Relaxed structures: P63/m Ca5P3O12F(11-20) on P21/m Zn3Mo2O9(001)

1 cell of Ca5P3O12F(11-20) on 2 of Zn3Mo2O9(001), with [0001] along [010]; the film is strained by +3.4% and −4.3% in the plane and +0.5% along its normal. The learned potential PET-MAD placed the film on the substrate, for up to three pairs of terminations. DFT then relaxed up to 6 Å on each side of the interface, with the rest of the substrate held and the rest of the film rigid, and the same atoms of each slab alone.

The interface (40 Ca, 8 F, 24 Mo, 204 O, 24 P and 36 Zn atoms), relaxed in r2SCAN+rVV10:
336
Lattice="7.0909 0 0 0 15.4428 0 0 0 56" pbc="T T F"
O 5.316 3.381 7.405
O 5.316 11.102 7.405
O 1.771 4.559 7.481
O 1.771 12.281 7.481
Zn 3.543 3.959 7.562
Zn 7.089 3.959 7.563
Zn 3.543 11.681 7.562
Zn 7.089 11.681 7.563
O 5.312 0.161 8.531
O 5.312 7.882 8.531
Zn 5.316 2.074 8.835
O 0.332 2.291 8.835
O 3.212 2.291 8.836
Zn 5.316 9.796 8.835
O 0.332 10.012 8.835
O 3.212 10.012 8.836
O 3.875 5.458 9.047
O 6.758 5.463 9.041
O 3.875 13.179 9.047
O 6.758 13.184 9.041
Zn 1.77 5.648 9.083
Zn 1.77 13.369 9.083
O 1.772 7.57 9.238
O 1.772 15.291 9.238
Mo 5.315 6.405 9.474
Mo 5.315 14.127 9.474
Mo 1.772 1.564 9.576
Mo 1.772 9.286 9.576
O 5.317 2.199 10.802
O 5.317 9.92 10.802
O 1.774 5.049 10.963
O 1.774 12.77 10.963
O 5.317 6.798 11.184
O 5.317 14.52 11.184
O 1.771 1.802 11.311
O 1.771 9.523 11.311
Mo 5.318 2.426 12.537
Mo 5.318 10.147 12.537
Mo 1.773 5.428 12.673
Mo 1.773 13.149 12.673
O 5.318 4.16 12.83
O 5.318 11.881 12.83
Zn 5.318 6.088 13.004
Zn 5.318 13.809 13.004
O 0.34 6.386 13.114
O 3.205 6.386 13.114
O 0.34 14.108 13.114
O 3.205 14.108 13.114
Zn 1.773 1.994 13.239
Zn 1.773 9.715 13.239
O 3.886 1.674 13.279
O 6.75 1.674 13.279
O 3.886 9.396 13.279
O 6.75 9.396 13.279
O 1.773 3.917 13.582
O 1.773 11.638 13.582
O 5.318 7.024 14.714
O 5.318 14.746 14.714
Zn 0 0.067 14.76
Zn 3.545 0.067 14.76
O 1.773 0.83 14.806
Zn 0 7.788 14.76
Zn 3.545 7.788 14.76
O 1.773 8.552 14.806
O 5.318 3.938 15.938
O 5.318 11.659 15.938
O 0.341 6.18 16.242
O 3.205 6.18 16.242
O 0.341 13.901 16.242
O 3.205 13.901 16.242
Zn 5.318 5.861 16.281
Zn 5.318 13.582 16.281
O 3.886 1.468 16.407
O 6.751 1.468 16.407
O 3.886 9.19 16.407
O 6.751 9.19 16.407
Zn 1.773 1.767 16.516
Zn 1.773 9.488 16.516
O 1.773 3.695 16.69
O 1.773 11.416 16.69
Mo 5.318 2.427 16.847
Mo 5.318 10.148 16.847
Mo 1.773 5.428 16.984
Mo 1.773 13.15 16.984
O 5.318 5.999 18.218
O 5.318 13.72 18.218
O 1.773 1.165 18.374
O 1.773 8.886 18.374
O 5.318 2.796 18.565
O 5.318 10.517 18.565
O 1.773 5.683 18.722
O 1.773 13.404 18.722
Mo 5.318 6.253 19.955
Mo 5.318 13.975 19.955
Mo 1.773 1.534 20.092
Mo 1.773 9.255 20.092
O 5.318 0.266 20.249
O 5.318 7.987 20.249
Zn 5.318 2.194 20.423
Zn 5.318 9.915 20.423
O 0.34 2.492 20.532
O 3.205 2.492 20.532
O 0.34 10.214 20.532
O 3.205 10.214 20.532
O 3.886 5.502 20.697
O 6.75 5.502 20.697
Zn 1.773 5.821 20.658
O 3.886 13.223 20.697
O 6.75 13.223 20.697
Zn 1.773 13.543 20.658
O 1.773 0.023 21.001
O 1.773 7.744 21.001
O 5.318 3.13 22.133
O 5.318 10.852 22.133
Zn 0 3.894 22.179
Zn 3.545 3.894 22.179
O 1.773 4.658 22.225
Zn 0 11.615 22.179
Zn 3.545 11.615 22.179
O 1.773 12.379 22.225
O 3.098 2.109 23.304
O 5.318 0.044 23.357
O 5.318 7.765 23.357
O 0.235 2.209 23.526
O 3.262 9.939 23.537
Zn 5.251 1.933 23.609
O 0.408 9.955 23.636
Zn 5.377 9.714 23.743
O 3.907 5.277 23.809
O 6.734 13.015 23.822
O 6.729 5.313 23.931
O 3.871 13.072 23.939
Zn 1.764 5.53 23.978
O 1.83 7.451 24.016
Zn 1.774 13.244 23.958
Mo 1.707 1.464 24.181
O 1.639 15.15 24.189
Mo 5.283 6.265 24.33
Mo 1.859 9.181 24.305
Mo 5.344 14.006 24.298
O 4.837 2.1 25.471
O 5.47 10.473 25.535
O 1.817 1.991 25.836
O 1.701 12.517 25.782
O 1.842 4.981 25.859
O 2.031 9.403 26.033
O 5.46 14.573 25.962
O 5.155 6.49 26.089
Mo 4.936 2.063 27.208
Mo 5.692 10.687 27.28
Mo 1.868 13.092 27.428
Zn 1.465 1.329 27.61
O 6.554 1.428 27.562
Mo 1.629 4.987 27.598
O 6.218 12.389 27.609
O 4.775 3.772 27.671
O 3.513 13.559 27.685
O 7 9.645 27.774
Zn 6.104 14.355 27.775
O 1.019 14.679 27.782
O 3.507 1.23 27.9
Zn 2.121 9.878 27.86
Zn 5.234 5.68 27.958
O 0.133 5.809 28.014
O 4.132 10.215 27.982
O 1.666 3.33 28.284
O 2.974 5.834 28.414
O 1.695 11.746 28.595
O 5.459 15.136 29.378
F 1.976 8.877 29.533
Ca 3.568 3.619 29.785
O 5.235 5.183 29.966
Ca 3.754 13.73 30.036
O 5.216 2.134 30.086
O 6.222 10.741 30.449
P 5.331 0.69 30.549
Ca 1.87 6.983 30.746
O 3.826 11.555 30.686
Ca 1.542 10.768 30.773
O 1.861 4.753 30.99
O 6.623 6.898 31.23
P 5.266 11.634 31.244
O 1.826 13.897 31.219
O 4.037 0.242 31.304
P 5.382 5.993 31.268
O 5.649 13.115 31.263
O 4.13 6.886 31.436
O 6.471 0.56 31.567
Ca 5.382 8.856 31.852
Ca 1.688 0.787 32.038
O 3.093 2.885 32.02
O 0.634 2.88 32.243
P 1.848 3.807 32.196
O 3.009 9.347 32.312
O 0.526 9.331 32.448
O 5.452 5.083 32.532
O 5.287 11.092 32.704
O 1.557 11.886 32.749
P 1.801 13.4 32.667
Ca 5.476 2.752 32.864
P 1.817 8.883 33.147
Ca 5.43 14.456 33.12
O 1.82 7.343 33.273
O 3.141 13.684 33.39
O 0.694 14.149 33.436
O 1.914 4.598 33.52
O 5.397 7.748 33.931
F 2.027 1.023 34.22
F 5.394 0.967 34.247
Ca 0.072 6.04 34.208
Ca 3.642 6.081 34.161
Ca 3.563 11.301 34.227
Ca 0.013 11.175 34.314
O 1.866 9.565 34.526
O 4.149 3.565 34.979
O 6.642 3.589 34.993
O 5.403 12.7 34.952
O 5.352 9.977 35.18
Ca 1.838 2.918 35.311
P 5.384 8.452 35.309
Ca 1.841 14.598 35.461
O 1.839 12.33 35.601
P 5.381 4.016 35.782
O 5.382 5.553 35.799
O 1.839 6.176 35.898
O 4.136 8.014 36.091
O 6.632 8.017 36.093
P 5.385 13.578 36.211
O 4.133 14.467 36.225
O 6.637 14.468 36.225
Ca 5.384 1.067 36.523
Ca 1.839 8.568 36.593
O 0.586 10.611 36.89
O 3.091 10.611 36.889
P 1.838 11.501 36.903
O 0.589 1.622 37.027
O 3.084 1.616 37.021
O 5.383 3.457 37.216
O 1.839 4.081 37.316
P 1.841 5.618 37.332
O 5.385 12.748 37.513
Ca 5.383 10.479 37.654
P 1.838 1.182 37.806
Ca 5.385 6.714 37.804
O 1.837 15.097 37.989
O 0.593 6.087 38.1
O 3.087 6.087 38.101
O 1.838 12.394 38.154
O 5.385 0.017 38.628
Ca 0.072 3.544 38.906
Ca 3.607 3.545 38.911
F 5.386 8.643 38.926
F 1.839 8.712 38.874
Ca 0.06 13.808 38.894
Ca 3.616 13.812 38.891
O 1.84 1.895 39.173
O 5.386 4.963 39.645
O 4.135 11.268 39.698
O 6.63 11.27 39.699
O 5.383 2.258 39.812
P 5.384 0.731 39.994
Ca 1.838 10.639 39.996
Ca 1.841 6.876 40.146
O 1.839 4.609 40.286
P 5.381 11.737 40.467
O 5.382 13.274 40.484
O 1.839 13.897 40.583
O 4.136 0.293 40.776
O 6.632 0.295 40.778
P 5.385 5.856 40.896
O 4.133 6.746 40.91
O 6.637 6.747 40.91
Ca 5.384 8.788 41.208
Ca 1.839 0.847 41.278
O 0.586 2.889 41.575
O 3.091 2.89 41.574
P 1.838 3.78 41.588
O 0.589 9.344 41.712
O 3.084 9.337 41.706
O 5.383 11.179 41.901
O 1.839 11.802 42.001
P 1.841 13.339 42.017
O 5.385 5.027 42.198
Ca 5.383 2.758 42.339
P 1.838 8.903 42.491
Ca 5.385 14.436 42.489
O 1.837 7.375 42.674
O 0.601 13.802 42.805
O 3.103 13.777 42.791
O 1.866 4.652 42.853
O 5.42 7.712 43.231
F 5.575 0.897 43.58
F 1.906 0.989 43.563
Ca 0.036 6.029 43.581
Ca 3.569 6.13 43.551
Ca 0.096 11.278 43.619
Ca 3.589 11.307 43.585
O 1.843 9.622 43.856
O 4.274 3.278 44.418
O 6.724 3.711 44.435
O 5.359 9.965 44.401
O 5.424 12.695 44.387
P 5.361 8.434 44.579
Ca 1.917 2.924 44.752
Ca 1.904 14.634 44.918
O 1.847 12.318 45.097
P 5.405 3.994 45.194
O 5.163 5.509 45.157
O 1.674 6.235 45.214
O 4.064 8.016 45.288
O 6.551 8.01 45.444
O 4.156 14.494 45.568
P 5.357 13.565 45.659
Ca 5.231 1.158 45.763
O 6.613 14.478 45.776
Ca 1.836 8.52 45.892
O 0.543 10.518 46.206
O 3.053 10.53 46.348
O 3.01 1.499 46.357
O 0.545 1.655 46.41
P 1.795 11.421 46.376
O 5.464 3.459 46.632
O 2.099 4.25 46.668
P 1.74 5.741 46.693
Ca 5.337 10.408 46.784
O 5.393 12.696 46.944
Ca 5.175 6.796 47.082
P 1.8 1.174 47.254
O 0.336 5.832 47.376
O 2.764 6.636 47.394
O 1.748 15.091 47.394
O 1.673 12.202 47.671
Ca 0.31 3.523 47.822
Ca 0.189 13.718 47.878
F 5.363 8.722 48.111
O 1.698 1.892 48.591

The strained slab of P63/m Ca5P3O12F(11-20) alone (40 Ca, 8 F, 96 O and 24 P atoms), relaxed in r2SCAN+rVV10:
168
Lattice="7.0909 0 0 0 15.4428 0 0 0 33.6" pbc="T T F"
O 5.243 0.012 7.112
F 1.782 8.634 7.617
Ca 3.712 3.612 7.795
Ca 3.847 13.825 7.86
O 5.2 5.115 8.051
O 5.273 2.252 8.319
O 6.297 10.704 8.306
O 3.875 11.519 8.328
P 5.339 0.727 8.45
Ca 1.614 10.561 8.626
O 1.842 4.641 8.743
Ca 1.783 6.931 8.922
P 5.28 11.608 9.005
O 5.647 13.097 9.017
O 1.924 13.875 9.066
O 4.093 0.229 9.294
O 6.557 0.402 9.335
P 5.33 5.923 9.325
O 6.582 6.825 9.325
O 4.08 6.829 9.497
Ca 5.372 8.828 9.798
Ca 1.68 0.741 9.945
O 3.065 2.865 9.915
P 1.81 3.778 10.031
O 0.608 2.849 10.129
O 2.997 9.34 10.25
O 0.51 9.337 10.411
O 5.215 11.121 10.486
P 1.861 13.352 10.506
O 5.4 5.048 10.618
O 1.602 11.841 10.556
Ca 5.447 2.726 10.784
Ca 5.465 14.422 10.943
P 1.808 8.917 11.117
O 1.877 4.66 11.295
O 1.806 7.388 11.298
O 3.181 13.627 11.263
O 0.739 14.091 11.274
O 5.389 7.735 11.842
F 5.448 0.915 12.13
F 2.013 1.012 12.125
Ca 0.042 6.04 12.127
Ca 3.638 6.074 12.081
Ca 3.579 11.322 12.127
Ca 0.017 11.209 12.165
O 1.873 9.639 12.464
O 5.412 12.698 12.847
O 4.139 3.552 12.891
O 6.642 3.576 12.904
O 5.362 9.972 13.044
Ca 1.836 2.913 13.211
P 5.382 8.448 13.209
Ca 1.838 14.593 13.361
O 1.837 12.326 13.501
P 5.379 4.011 13.682
O 5.38 5.548 13.699
O 1.837 6.171 13.797
O 4.134 8.01 13.991
O 6.629 8.012 13.993
P 5.383 13.573 14.111
O 4.13 14.463 14.125
O 6.635 14.464 14.125
Ca 5.382 1.062 14.423
Ca 1.837 8.563 14.493
O 0.584 10.606 14.79
O 3.089 10.607 14.789
P 1.836 11.497 14.803
O 0.587 1.618 14.927
O 3.082 1.611 14.921
O 5.381 3.453 15.116
O 1.837 4.076 15.216
P 1.838 5.613 15.232
O 5.383 12.743 15.413
Ca 5.381 10.475 15.554
P 1.835 1.177 15.706
Ca 5.383 6.71 15.704
O 1.834 15.092 15.889
O 0.591 6.082 16
O 3.085 6.083 16
O 1.836 12.39 16.054
O 5.382 0.012 16.528
Ca 0.069 3.539 16.806
Ca 3.604 3.54 16.811
F 5.383 8.639 16.826
F 1.837 8.707 16.774
Ca 0.058 13.804 16.794
Ca 3.614 13.807 16.79
O 1.838 1.891 17.072
O 5.383 4.959 17.544
O 4.133 11.264 17.597
O 6.628 11.266 17.599
O 5.381 2.254 17.712
P 5.382 0.726 17.894
Ca 1.836 10.635 17.895
Ca 1.838 6.872 18.045
O 1.837 4.604 18.186
P 5.379 11.732 18.367
O 5.38 13.27 18.383
O 1.837 13.893 18.482
O 4.134 0.289 18.676
O 6.629 0.291 18.678
P 5.383 5.852 18.796
O 4.13 6.742 18.81
O 6.635 6.742 18.81
Ca 5.382 8.784 19.108
Ca 1.837 0.842 19.178
O 0.584 2.885 19.475
O 3.089 2.885 19.474
P 1.836 3.775 19.488
O 0.587 9.339 19.612
O 3.082 9.333 19.606
O 5.381 11.174 19.801
O 1.837 11.798 19.901
P 1.838 13.335 19.916
O 5.383 5.022 20.098
Ca 5.381 2.754 20.239
P 1.835 8.899 20.391
Ca 5.383 14.431 20.389
O 1.834 7.371 20.573
O 0.599 13.798 20.705
O 3.1 13.773 20.691
O 1.864 4.647 20.753
O 5.418 7.708 21.131
F 5.573 0.893 21.479
F 1.904 0.984 21.462
Ca 0.034 6.025 21.48
Ca 3.567 6.125 21.451
Ca 0.094 11.274 21.519
Ca 3.587 11.303 21.485
O 1.841 9.618 21.755
O 4.272 3.273 22.317
O 6.722 3.707 22.335
O 5.357 9.961 22.3
O 5.422 12.691 22.286
P 5.358 8.43 22.478
Ca 1.915 2.919 22.652
Ca 1.901 14.629 22.817
O 1.845 12.313 22.996
P 5.403 3.99 23.094
O 5.161 5.505 23.057
O 1.672 6.231 23.113
O 4.062 8.012 23.188
O 6.549 8.006 23.344
O 4.154 14.49 23.468
P 5.355 13.56 23.559
Ca 5.229 1.153 23.663
O 6.611 14.474 23.676
Ca 1.834 8.515 23.791
O 0.541 10.514 24.106
O 3.051 10.525 24.247
O 3.008 1.494 24.257
O 0.543 1.65 24.31
P 1.793 11.417 24.276
O 5.462 3.454 24.532
O 2.097 4.245 24.567
P 1.737 5.737 24.593
Ca 5.335 10.403 24.684
O 5.391 12.691 24.843
Ca 5.172 6.792 24.982
P 1.798 1.17 25.153
O 0.334 5.827 25.275
O 2.762 6.632 25.293
O 1.745 15.087 25.294
O 1.671 12.198 25.57
Ca 0.308 3.518 25.722
Ca 0.186 13.714 25.778
F 5.361 8.718 26.011
O 1.696 1.887 26.491

The interface (40 Ca, 8 F, 24 Mo, 204 O, 24 P and 36 Zn atoms), relaxed in r2SCAN+rVV10:
336
Lattice="7.0909 0 0 0 15.4428 0 0 0 56" pbc="T T F"
O 1.774 5.267 7.033
O 1.774 12.989 7.033
O 5.31 1.805 7.095
O 5.31 9.526 7.095
O 5.32 4.227 8.537
O 5.32 11.948 8.537
Mo 5.317 2.444 8.652
Mo 1.773 5.644 8.671
Mo 5.317 10.166 8.652
Mo 1.773 13.365 8.671
O 0.24 6.542 9.077
O 3.308 6.542 9.078
O 0.24 14.264 9.077
O 3.308 14.263 9.078
Zn 5.317 5.953 9.247
Zn 5.317 13.674 9.247
O 3.802 1.856 9.475
O 6.835 1.854 9.468
O 3.802 9.577 9.475
O 6.835 9.576 9.468
O 1.773 4.128 9.609
O 1.773 11.849 9.609
Zn 1.772 2.271 9.713
Zn 1.772 9.992 9.713
Zn 3.556 0.105 10.779
Zn 7.076 0.112 10.777
O 5.318 7.033 10.843
Zn 3.556 7.827 10.779
Zn 7.076 7.834 10.777
O 5.318 14.755 10.843
O 1.774 0.823 10.972
O 1.774 8.544 10.972
O 5.316 3.938 12.04
O 5.316 11.659 12.04
O 0.345 6.164 12.347
O 3.201 6.163 12.346
O 0.345 13.886 12.347
O 3.201 13.884 12.346
Zn 5.317 5.869 12.407
Zn 5.317 13.59 12.407
O 3.889 1.473 12.532
O 6.748 1.477 12.528
O 3.889 9.194 12.532
O 6.748 9.199 12.528
Zn 1.773 1.754 12.672
Zn 1.773 9.476 12.672
O 1.773 3.695 12.805
O 1.773 11.416 12.805
Mo 5.318 2.427 12.962
Mo 5.318 10.148 12.962
Mo 1.773 5.428 13.099
Mo 1.773 13.15 13.099
O 5.318 5.999 14.333
O 5.318 13.72 14.333
O 1.773 1.165 14.489
O 1.773 8.886 14.489
O 5.318 2.796 14.68
O 5.318 10.517 14.68
O 1.773 5.683 14.837
O 1.773 13.404 14.837
Mo 5.318 6.253 16.07
Mo 5.318 13.975 16.07
Mo 1.773 1.534 16.207
Mo 1.773 9.255 16.207
O 5.318 0.266 16.364
O 5.318 7.987 16.364
Zn 5.318 2.194 16.538
Zn 5.318 9.915 16.538
O 0.34 2.492 16.648
O 3.205 2.492 16.648
O 0.34 10.214 16.648
O 3.205 10.214 16.648
O 3.886 5.502 16.813
O 6.75 5.502 16.813
Zn 1.773 5.821 16.773
O 3.886 13.223 16.813
O 6.75 13.223 16.813
Zn 1.773 13.543 16.773
O 1.773 0.023 17.116
O 1.773 7.744 17.116
O 5.318 3.13 18.248
O 5.318 10.852 18.248
Zn 0 3.894 18.294
Zn 3.545 3.894 18.294
O 1.773 4.658 18.34
Zn 0 11.615 18.294
Zn 3.545 11.615 18.294
O 1.773 12.379 18.34
O 5.318 0.044 19.472
O 5.318 7.765 19.472
Zn 5.318 1.967 19.815
O 0.341 2.286 19.776
O 3.205 2.286 19.776
Zn 5.318 9.688 19.815
O 0.341 10.008 19.776
O 3.205 10.008 19.776
O 3.886 5.296 19.941
O 6.751 5.296 19.941
O 3.886 13.017 19.941
O 6.751 13.017 19.941
Zn 1.773 5.594 20.05
Zn 1.773 13.316 20.05
O 1.773 7.522 20.224
O 1.773 15.243 20.224
Mo 5.318 6.254 20.381
Mo 5.318 13.976 20.381
Mo 1.773 1.534 20.518
Mo 1.773 9.256 20.518
O 5.318 2.105 21.751
O 5.318 9.826 21.751
O 1.773 4.992 21.908
O 1.773 12.713 21.908
O 5.318 6.623 22.099
O 5.318 14.345 22.099
O 1.773 1.789 22.255
O 1.773 9.51 22.255
Mo 5.318 2.359 23.489
Mo 5.318 10.081 23.489
Mo 1.773 5.361 23.626
O 5.298 11.841 23.579
Mo 1.773 13.082 23.626
O 5.338 4.088 23.863
Zn 5.336 6.046 23.906
Zn 5.316 13.736 23.901
O 0.355 6.338 24.04
O 0.345 14.042 24.046
O 3.186 14.092 23.975
O 3.214 6.301 24.067
O 3.887 1.612 24.238
O 6.727 1.584 24.246
O 3.878 9.273 24.164
O 6.774 9.313 24.175
Zn 1.786 9.666 24.154
Zn 1.752 1.883 24.254
O 1.746 3.843 24.53
O 1.79 11.581 24.579
O 5.344 6.951 25.635
Zn 3.555 7.722 25.702
Zn 0.004 7.778 25.726
O 1.788 8.523 25.738
O 5.301 14.544 25.663
Zn 3.542 15.374 25.715
O 1.74 0.682 25.842
Zn 7.044 15.369 25.79
O 5.253 10.928 26.059
O 3.167 13.304 26.635
Zn 5.269 12.875 26.736
Zn 5.394 5.437 26.817
O 0.225 13.337 26.924
O 0.319 5.965 26.997
O 3.321 5.966 27.025
Zn 1.782 9.705 27.27
O 3.848 1.15 27.421
O 5.322 3.683 27.44
O 3.772 9.038 27.429
O 6.896 9.24 27.355
O 1.798 3.504 27.543
O 6.78 1.136 27.561
Mo 5.279 10.045 27.628
Zn 1.767 1.534 27.686
Mo 1.813 5.243 27.697
Mo 1.788 13.029 27.717
Mo 5.286 2.004 28.078
O 1.953 11.328 28.321
O 5.087 11.64 28.438
O 2.06 14.176 28.977
O 1.879 5.656 29.374
O 5.368 9.135 29.514
F 1.84 1.748 29.66
O 5.134 1.966 29.77
Ca 3.86 7.06 30.26
Ca 3.825 12.31 30.345
O 5.354 13.832 30.496
O 6.615 4.147 30.719
O 4.128 4.747 30.701
Ca 1.839 3.878 31.044
P 5.521 9.553 31.023
O 5.473 11.059 31.115
Ca 1.939 0.078 31.227
P 5.507 4.942 31.401
O 5.732 6.463 31.391
O 1.931 13.285 31.404
O 2.119 7.233 31.632
O 6.738 0.117 31.733
O 4.276 8.906 31.699
O 6.772 9.025 31.701
P 5.498 14.637 31.769
O 4.221 0.055 31.988
Ca 5.512 2.098 32.193
Ca 1.858 9.46 32.464
O 3.205 11.516 32.52
O 3.132 2.562 32.581
P 1.951 12.424 32.669
O 0.667 2.622 32.817
O 0.76 11.482 32.806
O 5.427 4.461 32.889
O 1.852 5.105 33.004
P 2.045 6.627 33.031
O 5.614 13.781 33.077
Ca 5.626 7.637 33.406
Ca 5.587 11.503 33.406
P 1.964 2.152 33.493
O 1.946 0.622 33.663
O 3.342 6.921 33.818
O 0.871 7.277 33.798
O 2.05 13.311 33.927
O 5.561 1.018 34.313
Ca 3.807 14.807 34.521
Ca 0.212 4.471 34.61
Ca 3.773 4.583 34.603
F 5.62 9.574 34.581
F 2.199 9.691 34.634
Ca 0.219 14.758 34.606
O 2.082 2.855 34.857
O 5.589 5.957 35.33
O 4.32 12.248 35.376
O 6.815 12.277 35.398
O 5.546 3.24 35.519
P 5.557 1.712 35.691
Ca 2.011 11.621 35.693
Ca 2.014 7.858 35.843
O 2.012 5.59 35.983
P 5.554 12.719 36.164
O 5.555 14.256 36.181
O 2.012 14.879 36.28
O 4.309 1.275 36.473
O 6.805 1.277 36.475
P 5.558 6.838 36.593
O 4.306 7.728 36.607
O 6.81 7.729 36.607
Ca 5.557 9.77 36.905
Ca 2.012 1.828 36.975
O 0.759 3.871 37.272
O 3.264 3.871 37.271
P 2.011 4.761 37.285
O 0.762 10.325 37.409
O 3.257 10.319 37.403
O 5.556 12.16 37.598
O 2.012 12.784 37.698
P 2.014 14.321 37.714
O 5.558 6.008 37.895
Ca 5.557 3.74 38.036
P 2.011 9.885 38.188
Ca 5.558 15.417 38.186
O 2.01 8.357 38.371
O 2.011 5.654 38.536
O 0.766 14.79 38.482
O 3.261 14.79 38.483
O 5.557 8.72 39.01
F 5.559 1.904 39.308
F 2.012 1.972 39.256
Ca 0.233 7.068 39.276
Ca 3.789 7.072 39.273
Ca 0.245 12.247 39.288
Ca 3.78 12.248 39.293
O 2.013 10.598 39.555
O 5.559 13.666 40.027
O 4.308 4.528 40.079
O 6.803 4.53 40.081
O 5.556 10.961 40.194
Ca 2.011 3.899 40.378
P 5.557 9.434 40.376
Ca 2.014 0.136 40.528
O 2.012 13.312 40.668
P 5.554 4.997 40.849
O 5.555 6.534 40.866
O 2.012 7.157 40.965
O 4.309 8.996 41.158
O 6.805 8.998 41.16
O 4.306 0.006 41.292
O 6.81 0.007 41.292
P 5.558 14.559 41.278
Ca 5.557 2.048 41.59
Ca 2.012 9.55 41.66
O 0.759 11.592 41.957
O 3.264 11.593 41.956
P 2.011 12.483 41.97
O 0.762 2.604 42.094
O 3.257 2.597 42.088
O 5.556 4.439 42.283
O 2.012 5.062 42.383
P 2.014 6.599 42.399
O 5.558 13.729 42.58
Ca 5.557 11.461 42.721
P 2.011 2.163 42.873
Ca 5.558 7.696 42.871
O 2.01 0.635 43.056
O 3.276 7.037 43.173
O 0.774 7.062 43.187
O 2.039 13.355 43.235
O 5.593 0.972 43.613
F 2.079 9.692 43.944
Ca 3.742 14.833 43.933
Ca 0.269 4.538 44.001
Ca 3.762 4.567 43.967
F 5.748 9.6 43.961
Ca 0.209 14.732 43.962
O 2.016 2.883 44.237
O 5.532 3.225 44.782
O 5.597 5.956 44.768
O 4.447 11.981 44.799
O 6.897 12.414 44.817
P 5.534 1.695 44.961
Ca 2.09 11.627 45.134
Ca 2.077 7.894 45.3
O 2.02 5.578 45.479
O 5.336 14.212 45.539
P 5.578 12.697 45.576
O 1.847 14.938 45.596
O 4.237 1.276 45.67
O 6.724 1.271 45.826
P 5.53 6.825 46.041
O 4.329 7.755 45.95
Ca 5.404 9.861 46.145
O 6.786 7.738 46.158
Ca 2.009 1.78 46.273
O 0.716 3.779 46.588
O 3.226 3.79 46.73
O 3.183 10.202 46.739
P 1.968 4.682 46.758
O 0.718 10.357 46.792
O 5.637 12.162 47.014
O 2.272 12.953 47.05
P 1.913 14.444 47.075
Ca 5.51 3.668 47.166
O 5.566 5.956 47.326
Ca 5.348 0.056 47.464
P 1.973 9.877 47.636
O 1.921 8.351 47.776
O 0.509 14.535 47.758
O 2.937 15.339 47.776
O 1.846 5.462 48.053
Ca 0.483 12.226 48.204
Ca 0.362 6.979 48.26
F 5.536 1.982 48.493
O 1.871 10.595 48.973
